Relaxed surfaces of Ag5Al3F14 (P4/mnc)

Miller indices refer to the conventional cell with roughly a = 7.2 Å, c = 11.0 Å. A slab's termination, or an adsorbate's site, needn't be the most stable one. Unless it was free, the lattice is the bulk crystal's, which may come from another functional.

A (001) slab (10 Ag, 6 Al and 28 F atoms), relaxed in r2SCAN+D4:
44
Lattice="6.9729 0 0 0 6.9729 0 0 0 25.6195" pbc="T T F"
Ag 5.184 1.306 7.62
Ag 1.789 5.666 7.62
F 0 0 8.256
F 3.167 1.204 8.713
F 5.721 3.228 8.718
F 1.251 3.745 8.718
F 3.806 5.769 8.713
Al 3.486 0 10.01
F 0.471 1.724 10.04
Al 0 3.486 9.966
Ag 3.486 3.486 9.964
F 6.502 5.249 10.04
Al 0 0 10.089
F 5.241 0.497 10.061
F 1.732 6.475 10.061
F 5.723 3.182 11.243
F 1.25 3.791 11.243
F 3.175 1.252 11.251
F 3.798 5.721 11.251
F 0 0 11.871
Ag 4.957 1.495 12.825
Ag 1.47 1.991 12.795
Ag 5.502 4.982 12.795
Ag 2.016 5.478 12.825
F 3.486 3.486 13.748
F 2.237 0.304 14.376
F 6.661 2.235 14.369
F 0.312 4.738 14.369
F 4.736 6.668 14.376
Al 3.486 3.486 15.53
F 3.958 1.763 15.58
F 1.755 2.989 15.559
Al 0 3.486 15.609
F 5.218 3.984 15.559
F 3.015 5.21 15.58
Ag 0 0 15.655
Al 3.486 0 15.654
F 2.235 0.259 16.902
F 6.654 2.282 16.906
F 0.319 4.691 16.906
F 4.738 6.714 16.902
F 3.486 3.486 17.364
Ag 1.697 2.18 18
Ag 5.276 4.793 18

A (001) slab with CO added as an adsorbate (10 Ag, 6 Al, 1 C, 28 F and 1 O atoms), relaxed in r2SCAN+D4 with the first 24 atoms held:
46
Lattice="6.9729 0 0 0 6.9729 0 0 0 25.6195" pbc="T T F"
Ag 5.184 1.306 6.37
Ag 1.789 5.666 6.37
F 0 0 7.006
F 3.167 1.204 7.463
F 5.721 3.228 7.468
F 1.251 3.745 7.468
F 3.806 5.769 7.463
Al 0 3.486 8.716
Ag 3.486 3.486 8.714
Al 0 0 8.839
Al 3.486 0 8.76
F 5.241 0.497 8.811
F 0.471 1.724 8.79
F 6.502 5.249 8.79
F 1.732 6.475 8.811
F 3.175 1.252 10.001
F 5.723 3.182 9.993
F 1.25 3.791 9.993
F 3.798 5.721 10.001
F 0 0 10.621
Ag 1.47 1.991 11.545
Ag 5.502 4.982 11.545
Ag 4.957 1.495 11.575
Ag 2.016 5.478 11.575
F 3.555 3.376 12.508
F 0.337 4.583 13.002
F 2.347 0.332 13.09
F 6.68 2.119 13.19
F 4.838 6.684 13.177
F 3.042 5.183 14.203
F 1.801 2.946 14.31
Al 3.528 3.456 14.285
F 5.257 3.954 14.333
Al 0.041 3.445 14.353
Ag 0.071 6.929 14.383
Al 3.531 6.932 14.4
F 4.006 1.726 14.463
F 0.364 4.759 15.516
F 2.253 0.188 15.628
F 6.735 2.322 15.723
F 4.717 6.544 15.696
F 3.497 3.588 16.098
Ag 1.831 2.109 16.761
Ag 5.332 4.81 16.872
C 6.431 3.973 18.294
O 0.293 3.313 18.692
